Relaxed structures from a DFT study of the aqueous cleavage of the B-F bond of [BF3-F]⁻ by OH⁻; 3 further explicit waters

They can include metastable forms and fragments. Learned potentials proposed many of the starting structures.

The reactants' complex (1 B, 4 F, 7 H and 4 O atoms, charge -2, singlet), relaxed in B3LYP-D4 in a continuum of water:
16
pbc="F F F"
F -0.499 0.189 2.171
B -1.414 1.048 1.522
F -0.701 2.059 0.84
F -2.27 1.629 2.468
F -2.174 0.304 0.591
O -1.067 -1.98 -0.827
O 2.06 -0.633 1.037
O 1.276 -0.978 -1.442
O 0.541 1.519 -1.763
H -1.458 -1.243 -0.328
H 1.812 -0.794 0.069
H 1.23 -0.338 1.447
H 1.845 -1.413 -2.093
H -0.155 -1.636 -1.101
H 0.124 1.709 -0.906
H 0.849 0.558 -1.685

The products' complex (1 B, 4 F, 7 H and 4 O atoms, charge -2, singlet), relaxed in B3LYP-D4 in a continuum of water:
16
pbc="F F F"
F 0.013 -0.381 -2.507
B -0.647 0.748 -1.892
F -1.964 0.276 -1.53
F -0.812 1.74 -2.892
F 0.5 -0.413 1.257
O 0.073 1.282 -0.794
O 1.264 -2.107 -0.616
O 1.766 1.084 2.968
O -2.084 -0.907 1.059
H 0.217 0.642 -0.06
H 1.021 -1.52 0.144
H 0.885 -1.633 -1.379
H 1.281 0.522 2.305
H 1.822 1.958 2.555
H -2.216 -0.54 0.167
H -1.118 -0.752 1.215
